Relaxed crystal structures

Ba3HfNb4O15 (P4bm), relaxed in r2SCAN:
{"group": "P4bm", "cell": {"a": 12.655, "c": 4.063}, "sites": [["Ba", "2a", 0, 0, 0.5], ["Ba", "4c", 0.168, 0.668, 0.4935], ["Hf", "2b", 0.5, 0, 0.9795], ["Nb", "8d", 0.0757, 0.2137, 0.0189], ["O", "8d", 0.3363, 0.0099, 0.9767], ["O", "8d", 0.1379, 0.0672, 0.979], ["O", "4c", 0.2818, 0.7818, 0.9785], ["O", "2b", 0.5, 0, 0.4784], ["O", "8d", 0.0804, 0.2058, 0.4762]]}

KNbO3 (R3m), relaxed in HSEsol:
{"group": "R3m", "cell": {"a": 5.617, "c": 6.904}, "sites": [["K", "3a", 0, 0, 0.013], ["Nb", "3a", 0, 0, 0.5016], ["O", "9b", 0.1659, 0.3318, 0.3621]]}
